Relaxed structures from a DFT study of MoO2I2 adsorbed on Mo(111)

They can include metastable forms and reference structures, such as a clean host or a free molecule. Learned potentials proposed many of the starting structures, and made any amorphous part.

A slab (I2Mo85O2), relaxed in rev-vdW-DF2 with the first 42 atoms held:
89
Lattice="11.7814 0 0 -5.8907 10.203 0 0 0 25" pbc="T T F"
Mo 9.257 0.486 6
Mo 1.683 1.943 6
Mo 5.891 3.401 6
Mo -1.683 4.859 6
Mo 2.525 6.316 6
Mo 6.732 7.774 6
Mo -0.841 9.231 6
Mo 6.732 0.972 6.909
Mo -0.841 2.429 6.909
Mo 3.366 3.887 6.909
Mo 7.574 5.344 6.909
Mo 0 6.802 6.909
Mo 4.208 8.26 6.909
Mo -3.366 9.717 6.909
Mo 0 0 7.818
Mo 4.208 1.458 7.818
Mo 8.415 2.915 7.818
Mo 0.842 4.373 7.818
Mo 5.049 5.83 7.818
Mo -2.525 7.288 7.818
Mo 1.683 8.745 7.818
Mo 9.257 0.486 8.727
Mo 1.683 1.943 8.727
Mo 5.891 3.401 8.727
Mo -1.683 4.859 8.727
Mo 2.525 6.316 8.727
Mo 6.732 7.774 8.727
Mo -0.841 9.231 8.727
Mo 6.732 0.972 9.636
Mo -0.841 2.429 9.636
Mo 3.366 3.887 9.636
Mo 7.574 5.344 9.636
Mo 0 6.802 9.636
Mo 4.208 8.26 9.636
Mo -3.366 9.717 9.636
Mo 0 0 10.545
Mo 4.208 1.458 10.545
Mo 8.415 2.915 10.545
Mo 0.842 4.373 10.545
Mo 5.049 5.83 10.545
Mo -2.525 7.288 10.545
Mo 1.683 8.745 10.545
Mo 9.267 0.484 11.465
Mo 1.673 1.947 11.465
Mo 5.891 3.407 11.463
Mo -1.675 4.864 11.472
Mo 2.529 6.311 11.471
Mo 6.731 7.775 11.479
Mo -0.843 9.222 11.464
Mo 6.732 0.968 12.313
Mo -0.855 2.429 12.355
Mo 3.362 3.886 12.39
Mo 7.578 5.338 12.399
Mo 0.011 6.79 12.405
Mo 4.207 8.261 12.409
Mo -3.369 9.711 12.39
Mo 4.222 1.449 13.246
Mo 11.775 0.007 13.318
Mo 8.412 2.893 13.265
Mo 0.833 4.365 13.319
Mo 5.044 5.835 13.312
Mo -2.527 7.285 13.312
Mo 1.679 8.759 13.268
Mo 9.24 0.484 14.215
Mo 1.698 1.935 14.183
Mo 5.897 3.401 14.196
Mo -1.709 4.822 14.247
Mo -0.839 9.22 14.198
Mo 2.5 6.336 14.269
Mo 6.725 7.79 14.273
Mo 6.711 0.968 14.998
Mo 3.369 3.838 15.023
Mo 7.584 5.309 15.034
Mo 0.025 6.804 15.046
Mo -3.347 9.753 15.035
Mo -0.894 2.444 15.054
Mo 4.186 8.267 15.051
Mo 5.027 5.825 15.742
Mo -2.538 7.278 15.74
Mo 0.029 0.005 15.791
Mo 0.862 4.352 15.796
Mo 4.224 1.44 15.852
Mo 8.372 2.923 15.924
Mo 1.678 8.728 15.918
Mo 6.787 0.941 17.494
I -0.053 2.277 17.729
O 7.865 2.415 17.753
O 1.419 9.395 17.753
I 4.335 1.368 18.629

A slab (I2Mo85O2), relaxed in rev-vdW-DF2 with the first 42 atoms held:
89
Lattice="11.7814 0 0 -5.8907 10.203 0 0 0 25" pbc="T T F"
Mo 9.257 0.486 6
Mo 1.683 1.943 6
Mo 5.891 3.401 6
Mo -1.683 4.859 6
Mo 2.525 6.316 6
Mo 6.732 7.774 6
Mo -0.841 9.231 6
Mo 6.732 0.972 6.909
Mo -0.841 2.429 6.909
Mo 3.366 3.887 6.909
Mo 7.574 5.344 6.909
Mo 0 6.802 6.909
Mo 4.208 8.26 6.909
Mo -3.366 9.717 6.909
Mo 0 0 7.818
Mo 4.208 1.458 7.818
Mo 8.415 2.915 7.818
Mo 0.842 4.373 7.818
Mo 5.049 5.83 7.818
Mo -2.525 7.288 7.818
Mo 1.683 8.745 7.818
Mo 9.257 0.486 8.727
Mo 1.683 1.943 8.727
Mo 5.891 3.401 8.727
Mo -1.683 4.859 8.727
Mo 2.525 6.316 8.727
Mo 6.732 7.774 8.727
Mo -0.841 9.231 8.727
Mo 6.732 0.972 9.636
Mo -0.841 2.429 9.636
Mo 3.366 3.887 9.636
Mo 7.574 5.344 9.636
Mo 0 6.802 9.636
Mo 4.208 8.26 9.636
Mo -3.366 9.717 9.636
Mo 0 0 10.545
Mo 4.208 1.458 10.545
Mo 8.415 2.915 10.545
Mo 0.842 4.373 10.545
Mo 5.049 5.83 10.545
Mo -2.525 7.288 10.545
Mo 1.683 8.745 10.545
Mo 6.726 7.774 11.448
Mo 9.259 0.488 11.466
Mo 1.685 1.935 11.476
Mo 5.886 3.4 11.477
Mo -1.684 4.853 11.466
Mo 2.529 6.319 11.467
Mo -0.838 9.232 11.461
Mo 6.726 0.968 12.383
Mo -0.848 2.425 12.394
Mo 3.361 3.883 12.383
Mo 7.58 5.353 12.365
Mo 0.01 6.802 12.382
Mo 4.22 8.26 12.365
Mo -3.361 9.7 12.393
Mo 4.186 1.42 13.31
Mo 8.394 2.927 13.296
Mo 0.833 4.366 13.297
Mo 5.062 5.84 13.313
Mo -2.518 7.284 13.266
Mo 1.702 8.752 13.306
Mo -5.883 10.191 13.311
Mo 9.229 0.511 14.232
Mo 1.664 1.919 14.249
Mo 5.847 3.424 14.217
Mo -1.688 4.891 14.248
Mo 2.53 6.303 14.217
Mo 6.763 7.744 14.229
Mo -0.866 9.187 14.263
Mo 6.716 0.976 15.009
Mo -0.889 2.446 15.019
Mo 3.347 3.873 15.01
Mo 0.058 6.798 15.012
Mo 7.588 5.33 15.069
Mo 4.189 8.262 15.063
Mo -3.357 9.689 15.152
Mo 0.844 4.359 15.743
Mo 11.712 0.051 15.808
Mo 4.236 1.465 15.762
Mo 8.364 2.889 15.783
Mo 1.677 8.771 15.788
Mo 4.979 5.798 15.884
Mo -2.361 7.27 15.927
Mo 6.889 7.67 16.835
O -4.452 9.626 16.966
O -3.067 7.426 17.637
I 6.856 4.776 17.78
I 4.094 7.802 17.856

A slab (I2Mo85O2), relaxed in rev-vdW-DF2 with the first 42 atoms held:
89
Lattice="11.7814 0 0 -5.8907 10.203 0 0 0 25" pbc="T T F"
Mo 9.257 0.486 6
Mo 1.683 1.943 6
Mo 5.891 3.401 6
Mo -1.683 4.859 6
Mo 2.525 6.316 6
Mo 6.732 7.774 6
Mo -0.841 9.231 6
Mo 6.732 0.972 6.909
Mo -0.841 2.429 6.909
Mo 3.366 3.887 6.909
Mo 7.574 5.344 6.909
Mo 0 6.802 6.909
Mo 4.208 8.26 6.909
Mo -3.366 9.717 6.909
Mo 0 0 7.818
Mo 4.208 1.458 7.818
Mo 8.415 2.915 7.818
Mo 0.842 4.373 7.818
Mo 5.049 5.83 7.818
Mo -2.525 7.288 7.818
Mo 1.683 8.745 7.818
Mo 9.257 0.486 8.727
Mo 1.683 1.943 8.727
Mo 5.891 3.401 8.727
Mo -1.683 4.859 8.727
Mo 2.525 6.316 8.727
Mo 6.732 7.774 8.727
Mo -0.841 9.231 8.727
Mo 6.732 0.972 9.636
Mo -0.841 2.429 9.636
Mo 3.366 3.887 9.636
Mo 7.574 5.344 9.636
Mo 0 6.802 9.636
Mo 4.208 8.26 9.636
Mo -3.366 9.717 9.636
Mo 0 0 10.545
Mo 4.208 1.458 10.545
Mo 8.415 2.915 10.545
Mo 0.842 4.373 10.545
Mo 5.049 5.83 10.545
Mo -2.525 7.288 10.545
Mo 1.683 8.745 10.545
Mo 9.259 0.485 11.474
Mo 1.672 1.942 11.473
Mo 5.895 3.402 11.457
Mo -1.681 4.856 11.469
Mo 2.518 6.321 11.464
Mo 6.737 7.782 11.467
Mo -0.84 9.228 11.47
Mo 3.352 3.872 12.331
Mo -0.001 6.802 12.342
Mo 6.727 0.963 12.39
Mo -0.838 2.419 12.404
Mo 7.574 5.352 12.387
Mo 4.207 8.252 12.392
Mo -3.36 9.71 12.406
Mo 4.193 1.473 13.259
Mo 8.409 2.916 13.303
Mo 0.847 4.373 13.315
Mo 5.041 5.823 13.251
Mo -2.52 7.276 13.307
Mo 1.679 8.748 13.311
Mo 5.888 10.195 13.319
Mo 5.888 3.406 14.184
Mo -1.667 4.846 14.209
Mo 2.524 6.312 14.207
Mo -0.856 9.232 14.245
Mo 9.228 0.483 14.264
Mo 1.639 1.897 14.308
Mo 6.725 7.736 14.254
Mo 6.676 0.97 15.043
Mo -0.908 2.423 15.042
Mo 3.413 3.938 14.974
Mo 7.552 5.355 15.033
Mo -0.004 6.801 15.017
Mo 4.212 8.221 15.027
Mo -3.345 9.645 15.044
Mo 4.23 1.44 15.84
Mo 8.396 2.93 15.754
Mo -2.531 7.241 15.814
Mo 1.701 8.767 15.763
Mo 5.864 10.152 15.756
Mo 0.844 4.314 15.927
Mo 5.031 5.851 15.924
O 2.163 2.714 16.221
Mo 3.332 3.979 17.417
I -0.297 6.336 17.729
O 4.41 5.421 17.765
I 4.108 1.649 18.684

A slab (I2Mo85O2), relaxed in rev-vdW-DF2 with the first 42 atoms held:
89
Lattice="11.7814 0 0 -5.8907 10.203 0 0 0 25" pbc="T T F"
Mo 9.257 0.486 6
Mo 1.683 1.943 6
Mo 5.891 3.401 6
Mo -1.683 4.859 6
Mo 2.525 6.316 6
Mo 6.732 7.774 6
Mo -0.841 9.231 6
Mo 6.732 0.972 6.909
Mo -0.841 2.429 6.909
Mo 3.366 3.887 6.909
Mo 7.574 5.344 6.909
Mo 0 6.802 6.909
Mo 4.208 8.26 6.909
Mo -3.366 9.717 6.909
Mo 0 0 7.818
Mo 4.208 1.458 7.818
Mo 8.415 2.915 7.818
Mo 0.842 4.373 7.818
Mo 5.049 5.83 7.818
Mo -2.525 7.288 7.818
Mo 1.683 8.745 7.818
Mo 9.257 0.486 8.727
Mo 1.683 1.943 8.727
Mo 5.891 3.401 8.727
Mo -1.683 4.859 8.727
Mo 2.525 6.316 8.727
Mo 6.732 7.774 8.727
Mo -0.841 9.231 8.727
Mo 6.732 0.972 9.636
Mo -0.841 2.429 9.636
Mo 3.366 3.887 9.636
Mo 7.574 5.344 9.636
Mo 0 6.802 9.636
Mo 4.208 8.26 9.636
Mo -3.366 9.717 9.636
Mo 0 0 10.545
Mo 4.208 1.458 10.545
Mo 8.415 2.915 10.545
Mo 0.842 4.373 10.545
Mo 5.049 5.83 10.545
Mo -2.525 7.288 10.545
Mo 1.683 8.745 10.545
Mo 2.521 6.315 11.446
Mo 9.259 0.478 11.473
Mo 1.684 1.949 11.477
Mo 5.886 3.399 11.468
Mo -1.678 4.86 11.463
Mo 6.733 7.774 11.463
Mo -0.838 9.234 11.466
Mo 6.724 0.973 12.391
Mo -0.845 2.426 12.385
Mo 3.374 3.886 12.398
Mo 7.574 5.343 12.372
Mo 0.007 6.802 12.363
Mo 4.218 8.247 12.39
Mo -3.377 9.711 12.387
Mo 4.181 1.464 13.307
Mo 8.403 2.91 13.289
Mo 0.854 4.374 13.31
Mo 5.043 5.827 13.27
Mo -2.509 7.296 13.291
Mo 1.692 8.735 13.302
Mo 5.875 10.185 13.307
Mo 9.243 0.464 14.239
Mo -1.718 4.855 14.188
Mo 2.55 6.302 14.206
Mo -0.872 9.246 14.232
Mo 1.658 1.965 14.257
Mo 5.853 3.435 14.271
Mo 6.703 7.741 14.258
Mo 6.704 0.982 15.002
Mo -0.879 2.428 15.005
Mo 7.629 5.342 15.004
Mo -3.391 9.701 15.015
Mo -0.01 6.815 15.068
Mo 3.354 3.825 15.17
Mo 4.233 8.283 15.151
Mo 8.409 2.903 15.738
Mo 0.038 0.021 15.772
Mo 4.205 1.388 15.778
Mo 0.766 4.371 15.841
Mo -2.544 7.284 15.796
Mo 1.644 8.782 15.81
Mo 5.217 5.804 15.874
Mo 2.699 6.276 16.705
O 2.439 4.302 17
O 3.171 8.216 16.995
I -0.566 6.264 17.797
I 4.95 5.864 18.576
